Relaxed structures from a DFT study of cyclo[CH(SiCl2)CHCHCHCH] adsorbed on Ni/Si-terminated NiSi(010) (axes b < a < c)

They can include metastable forms and reference structures, such as a clean host or a free molecule. Learned potentials proposed many of the starting structures, and made any amorphous part.

A slab (C5Cl2H5Ni40Si41), relaxed in rev-vdW-DF2 with the first 32 atoms held:
93
Lattice="11.2008 0 0 -5.6004 10.3126 0 0 0 22.5" pbc="T T F"
Ni 1.742 0.04 6
Ni 7.342 0.04 6
Si -0.473 0.931 6
Si 5.128 0.931 6
Ni 1.058 2.618 6
Ni 6.659 2.618 6
Si 3.273 3.509 6
Si 8.873 3.509 6
Ni 1.742 5.196 6
Ni 7.343 5.196 6
Si -0.473 6.087 6
Si 5.128 6.087 6
Ni 1.058 7.774 6
Ni 6.659 7.774 6
Si -2.328 8.666 6
Si 3.273 8.666 6
Si 2.328 1.647 7.682
Si 7.928 1.647 7.682
Ni -1.058 2.538 7.682
Ni 4.542 2.538 7.682
Si 0.473 4.225 7.682
Si 6.073 4.225 7.682
Ni -1.742 5.117 7.682
Ni 3.858 5.117 7.682
Si -3.273 6.803 7.682
Si 2.328 6.803 7.682
Ni -1.058 7.695 7.682
Ni 4.542 7.695 7.682
Si 0.473 9.382 7.682
Si 6.073 9.382 7.682
Ni -1.742 10.273 7.682
Ni 3.858 10.273 7.682
Ni 7.383 0.044 9.341
Si 5.196 0.938 9.29
Ni 1.022 2.615 9.341
Si 3.237 3.526 9.313
Si -0.448 6.099 9.332
Si 5.144 6.101 9.331
Ni 6.64 7.796 9.346
Si -2.382 8.664 9.311
Ni 1.708 0.044 9.39
Si 10.705 0.9 9.376
Ni 6.682 2.631 9.369
Si 8.869 3.499 9.367
Ni 1.741 5.217 9.359
Ni 7.344 5.22 9.398
Ni 1.085 7.803 9.385
Si 3.293 8.67 9.36
Ni 4.529 2.536 10.925
Ni -1.065 7.732 10.929
Ni -1.713 10.298 10.881
Si 2.365 1.671 10.97
Si 0.406 4.2 10.994
Si 6.018 4.228 11.009
Ni 3.873 5.124 10.991
Ni -1.751 5.151 10.991
Ni 4.543 7.679 11.039
Si 0.478 9.449 11.033
Si 7.923 1.537 11.089
Ni -1.097 2.493 11.072
Si 2.367 6.814 11.053
Si -3.262 6.912 11.078
Si 6.108 9.294 11.15
Ni 3.896 10.207 11.121
Ni 7.331 5.256 12.447
Ni 1.851 0.12 12.513
Ni 6.594 2.641 12.506
Ni 1.12 2.677 12.512
Ni 1.725 5.188 12.482
Ni 0.986 7.814 12.478
Si 5.078 0.911 12.649
Si 3.239 3.486 12.619
Si 8.729 3.516 12.579
Si -0.39 6.059 12.593
Si 5.21 6.13 12.633
Si -2.226 8.741 12.641
Ni 7.257 0.045 12.734
Si -0.32 0.955 12.658
Si 3.164 8.547 12.747
Ni 6.842 7.872 12.886
C 4.714 6.606 14.42
C 3.87 7.921 14.47
C 6.129 7.052 14.746
Si 10.091 0.446 14.772
Cl 7.976 0.674 15.041
H 6.91 6.34 15.02
C 6.191 8.42 14.966
H 4.329 5.802 15.066
H 2.954 7.76 15.059
C 4.791 8.951 15.189
H -4.139 8.922 15.391
Cl -0.242 1.601 16.265
H 4.612 8.886 16.286

A slab (C5Cl2H5Ni40Si41), relaxed in rev-vdW-DF2 with the first 32 atoms held:
93
Lattice="11.2008 0 0 -5.6004 10.3126 0 0 0 22.5" pbc="T T F"
Ni 1.742 0.04 6
Ni 7.342 0.04 6
Si -0.473 0.931 6
Si 5.128 0.931 6
Ni 1.058 2.618 6
Ni 6.659 2.618 6
Si 3.273 3.509 6
Si 8.873 3.509 6
Ni 1.742 5.196 6
Ni 7.343 5.196 6
Si -0.473 6.087 6
Si 5.128 6.087 6
Ni 1.058 7.774 6
Ni 6.659 7.774 6
Si -2.328 8.666 6
Si 3.273 8.666 6
Si 2.328 1.647 7.682
Si 7.928 1.647 7.682
Ni -1.058 2.538 7.682
Ni 4.542 2.538 7.682
Si 0.473 4.225 7.682
Si 6.073 4.225 7.682
Ni -1.742 5.117 7.682
Ni 3.858 5.117 7.682
Si -3.273 6.803 7.682
Si 2.328 6.803 7.682
Ni -1.058 7.695 7.682
Ni 4.542 7.695 7.682
Si 0.473 9.382 7.682
Si 6.073 9.382 7.682
Ni -1.742 10.273 7.682
Ni 3.858 10.273 7.682
Ni 7.359 0.037 9.327
Ni 1.746 0.061 9.342
Si -0.429 0.948 9.319
Si 3.269 3.505 9.344
Si 8.853 3.523 9.337
Ni 1.757 5.202 9.345
Si -0.423 6.081 9.315
Si -2.357 8.7 9.308
Si 5.125 0.936 9.353
Ni 1.084 2.649 9.436
Ni 6.646 2.632 9.363
Ni 7.32 5.207 9.391
Si 5.119 6.102 9.353
Ni 1.081 7.783 9.363
Ni 6.636 7.793 9.367
Si 3.278 8.619 9.375
Ni -1.06 7.719 10.897
Ni 3.879 10.271 10.929
Si 7.979 1.643 10.981
Ni 4.505 2.527 11.037
Ni -1.043 2.567 10.991
Ni 3.844 5.103 11.014
Ni -1.721 5.153 10.96
Si -3.241 6.838 10.989
Si 0.476 9.401 10.996
Ni -1.721 10.246 11.05
Si 2.346 1.574 11.088
Si 6.005 4.231 11.062
Si 0.467 4.33 11.097
Si 2.289 6.729 11.11
Ni 4.506 7.645 11.133
Si 6.072 9.364 11.065
Ni 7.374 0.103 12.545
Ni 6.7 2.64 12.507
Ni 7.373 5.254 12.483
Ni 1.018 7.867 12.54
Si -0.456 0.876 12.614
Si 5.255 0.91 12.621
Ni 0.988 2.631 12.566
Si 8.794 3.514 12.581
Si 3.131 3.562 12.612
Ni 6.677 7.761 12.565
Si 3.206 8.725 12.622
Ni 1.709 0.013 12.683
Si -0.564 6.212 12.672
Si -2.362 8.559 12.666
Si 5.188 5.995 12.77
Ni 1.567 5.289 12.865
C 3.841 3.865 14.391
C 4.227 5.379 14.357
C 2.87 6.013 14.533
H 2.734 7.094 14.585
Si 1.384 2.433 14.743
H 4.664 3.196 14.673
C 1.946 5.115 15.035
Cl 2.293 0.56 15.243
H 4.87 5.644 15.224
C 2.6 3.779 15.308
H 0.993 5.405 15.481
Cl -0.255 2.588 16.04
H 2.85 3.682 16.384

A slab (C5Cl2H5Ni40Si41), relaxed in rev-vdW-DF2 with the first 32 atoms held:
93
Lattice="11.2008 0 0 -5.6004 10.3126 0 0 0 22.5" pbc="T T F"
Ni 1.742 0.04 6
Ni 7.342 0.04 6
Si -0.473 0.931 6
Si 5.128 0.931 6
Ni 1.058 2.618 6
Ni 6.659 2.618 6
Si 3.273 3.509 6
Si 8.873 3.509 6
Ni 1.742 5.196 6
Ni 7.343 5.196 6
Si -0.473 6.087 6
Si 5.128 6.087 6
Ni 1.058 7.774 6
Ni 6.659 7.774 6
Si -2.328 8.666 6
Si 3.273 8.666 6
Si 2.328 1.647 7.682
Si 7.928 1.647 7.682
Ni -1.058 2.538 7.682
Ni 4.542 2.538 7.682
Si 0.473 4.225 7.682
Si 6.073 4.225 7.682
Ni -1.742 5.117 7.682
Ni 3.858 5.117 7.682
Si -3.273 6.803 7.682
Si 2.328 6.803 7.682
Ni -1.058 7.695 7.682
Ni 4.542 7.695 7.682
Si 0.473 9.382 7.682
Si 6.073 9.382 7.682
Ni -1.742 10.273 7.682
Ni 3.858 10.273 7.682
Si 5.143 0.936 9.346
Ni 1.053 2.624 9.341
Si 3.26 3.514 9.343
Si 8.826 3.51 9.309
Si -0.436 6.13 9.318
Si 5.126 6.108 9.346
Ni 6.649 7.793 9.34
Ni 1.743 0.038 9.376
Ni 7.357 0.031 9.383
Si -0.458 0.9 9.357
Ni 6.642 2.629 9.354
Ni 1.756 5.22 9.359
Ni 7.311 5.22 9.385
Ni 1.079 7.801 9.36
Si -2.327 8.673 9.356
Si 3.295 8.658 9.373
Ni -1.074 2.541 10.947
Ni -1.76 5.139 10.879
Si 7.968 1.642 11.011
Si 2.321 1.653 11.026
Ni 4.506 2.546 11.047
Si 0.429 4.233 10.981
Si 6.026 4.213 11.043
Ni 3.853 5.119 11.017
Ni -1.717 10.302 11.014
Si 2.342 6.833 11.075
Si -3.289 6.877 11.052
Ni -1.059 7.707 11.056
Ni 4.534 7.651 11.099
Si 0.484 9.339 11.075
Si 6.081 9.305 11.088
Ni 3.897 10.247 11.073
Ni 7.405 5.216 12.448
Ni 7.357 0.087 12.537
Ni 1.012 2.678 12.541
Ni 6.706 2.656 12.548
Ni 1.722 0.112 12.556
Si -0.431 0.974 12.644
Si 3.119 3.515 12.626
Si 8.867 3.499 12.632
Ni 1.673 5.247 12.627
Si -0.489 5.995 12.568
Si -2.393 8.72 12.636
Si 5.229 0.934 12.65
Si 5.244 6.021 12.688
Ni 1.105 7.754 12.705
Ni 6.706 7.82 12.791
Si 3.293 8.711 12.759
C 4.054 8.413 14.537
C 4.935 6.161 14.585
Si 2.015 6.295 14.593
C 5.565 8.448 14.627
C 6.081 7.16 14.738
H 6.101 9.353 14.91
C 3.721 6.984 15.048
H 5.076 5.207 15.111
H 7.058 6.898 15.147
Cl 0.72 7.936 15.216
H 3.594 9.189 15.17
Cl 1.585 4.874 16.082
H 3.733 7.007 16.157

A slab (C5Cl2H5Ni40Si41), relaxed in rev-vdW-DF2 with the first 32 atoms held:
93
Lattice="11.2008 0 0 -5.6004 10.3126 0 0 0 22.5" pbc="T T F"
Ni 1.742 0.04 6
Ni 7.342 0.04 6
Si -0.473 0.931 6
Si 5.128 0.931 6
Ni 1.058 2.618 6
Ni 6.659 2.618 6
Si 3.273 3.509 6
Si 8.873 3.509 6
Ni 1.742 5.196 6
Ni 7.343 5.196 6
Si -0.473 6.087 6
Si 5.128 6.087 6
Ni 1.058 7.774 6
Ni 6.659 7.774 6
Si -2.328 8.666 6
Si 3.273 8.666 6
Si 2.328 1.647 7.682
Si 7.928 1.647 7.682
Ni -1.058 2.538 7.682
Ni 4.542 2.538 7.682
Si 0.473 4.225 7.682
Si 6.073 4.225 7.682
Ni -1.742 5.117 7.682
Ni 3.858 5.117 7.682
Si -3.273 6.803 7.682
Si 2.328 6.803 7.682
Ni -1.058 7.695 7.682
Ni 4.542 7.695 7.682
Si 0.473 9.382 7.682
Si 6.073 9.382 7.682
Ni -1.742 10.273 7.682
Ni 3.858 10.273 7.682
Ni 7.378 0.042 9.347
Ni 1.721 0.056 9.35
Si 5.165 0.95 9.309
Si 3.253 3.528 9.334
Si -0.422 6.058 9.318
Ni 6.627 7.79 9.349
Si -2.399 8.677 9.284
Si -0.481 0.927 9.369
Ni 1.041 2.631 9.393
Ni 6.67 2.644 9.358
Si 8.871 3.509 9.366
Ni 1.754 5.211 9.351
Ni 7.328 5.22 9.395
Si 5.119 6.103 9.352
Ni 1.098 7.775 9.379
Si 3.296 8.647 9.374
Ni -1.06 7.697 10.83
Ni -1.725 10.273 10.93
Si 2.347 1.609 11.014
Si 7.964 1.627 11.029
Ni 4.53 2.546 10.961
Ni -1.74 5.147 10.985
Ni 3.871 5.12 11.029
Si 0.426 9.406 10.95
Ni -1.082 2.528 11.089
Si 6.044 4.237 11.057
Si 0.443 4.258 11.061
Si 2.345 6.777 11.112
Si -3.284 6.881 11.064
Ni 4.525 7.684 11.118
Si 6.101 9.329 11.081
Ni 3.886 10.234 11.065
Ni 7.25 0.079 12.498
Ni 1.045 2.607 12.504
Ni 6.643 2.632 12.53
Ni 7.382 5.259 12.524
Ni 0.994 7.87 12.489
Ni 1.868 0.019 12.578
Si 5.133 0.92 12.634
Si 3.136 3.469 12.565
Si -0.504 6.162 12.63
Si -2.193 8.6 12.607
Si -0.378 0.848 12.684
Si 8.768 3.505 12.658
Ni 1.644 5.235 12.677
Si 5.265 6.106 12.672
Ni 6.781 7.882 12.845
Si 3.186 8.72 12.759
C -4.813 9.463 14.422
C 5.048 10.178 14.356
C 4 9.038 14.512
H -3.907 10.034 14.705
Si 4.358 6.138 14.81
C 6.218 8.136 14.875
Cl 2.286 5.783 15.112
H 3.141 9.376 15.114
H 10.576 0.594 15.186
C 4.769 7.917 15.267
H 7.013 7.582 15.381
Cl 5.327 4.878 16.148
H 4.666 8.055 16.362

A slab (C5Cl2H5Ni40Si41), relaxed in rev-vdW-DF2 with the first 32 atoms held:
93
Lattice="11.2008 0 0 -5.6004 10.3126 0 0 0 22.5" pbc="T T F"
Ni 1.742 0.04 6
Ni 7.342 0.04 6
Si -0.473 0.931 6
Si 5.128 0.931 6
Ni 1.058 2.618 6
Ni 6.659 2.618 6
Si 3.273 3.509 6
Si 8.873 3.509 6
Ni 1.742 5.196 6
Ni 7.343 5.196 6
Si -0.473 6.087 6
Si 5.128 6.087 6
Ni 1.058 7.774 6
Ni 6.659 7.774 6
Si -2.328 8.666 6
Si 3.273 8.666 6
Si 2.328 1.647 7.682
Si 7.928 1.647 7.682
Ni -1.058 2.538 7.682
Ni 4.542 2.538 7.682
Si 0.473 4.225 7.682
Si 6.073 4.225 7.682
Ni -1.742 5.117 7.682
Ni 3.858 5.117 7.682
Si -3.273 6.803 7.682
Si 2.328 6.803 7.682
Ni -1.058 7.695 7.682
Ni 4.542 7.695 7.682
Si 0.473 9.382 7.682
Si 6.073 9.382 7.682
Ni -1.742 10.273 7.682
Ni 3.858 10.273 7.682
Si -0.437 0.951 9.317
Si 3.226 3.498 9.323
Si 8.865 3.503 9.334
Si 5.181 6.108 9.287
Ni 1.022 7.791 9.334
Ni 6.688 7.798 9.329
Si 3.233 8.69 9.307
Ni 7.322 0.05 9.392
Ni 1.772 0.058 9.378
Si 5.127 0.901 9.367
Ni 1.052 2.637 9.36
Ni 6.658 2.609 9.382
Ni 1.712 5.212 9.421
Ni 7.362 5.199 9.355
Si -0.489 6.095 9.363
Si -2.28 8.661 9.398
Ni 3.863 5.157 10.882
Ni 4.531 7.723 10.924
Ni -1.088 2.542 11.029
Ni 4.51 2.521 10.973
Si 5.995 4.235 10.961
Ni -1.742 5.089 11.03
Si -3.257 6.801 11.034
Si 2.353 6.908 10.982
Si 6.095 9.348 10.992
Ni 3.894 10.297 10.955
Si 2.309 1.695 11.134
Si 7.955 1.655 11.068
Si 0.463 4.156 11.092
Si 0.486 9.269 11.115
Ni -1.724 10.258 11.079
Ni -1.054 7.628 11.18
Ni 7.398 0.036 12.542
Si -0.275 0.943 12.473
Ni 6.608 2.696 12.504
Ni 7.232 5.245 12.487
Ni 1.881 5.274 12.459
Ni 1.75 0.036 12.553
Si 5.261 0.909 12.62
Si 3.297 3.535 12.632
Si 5.128 6.078 12.579
Ni 6.607 7.793 12.557
Si 8.745 3.563 12.688
Si -0.401 5.933 12.695
Si -2.45 8.605 12.72
Si 3.366 8.7 12.657
Ni 1.228 7.694 12.798
Ni 1.08 2.756 12.897
C -1.495 3.739 14.363
C -0.832 5.151 14.444
C -0.361 2.785 14.614
Si 1.767 6.166 14.569
H -0.553 1.745 14.891
C 0.797 3.453 14.99
H -1.489 5.868 14.961
H 8.948 3.62 15.161
C 0.496 4.919 15.218
Cl 0.751 8.011 15.217
H 1.645 2.966 15.476
Cl 3.477 6.147 15.766
H 0.357 5.069 16.309
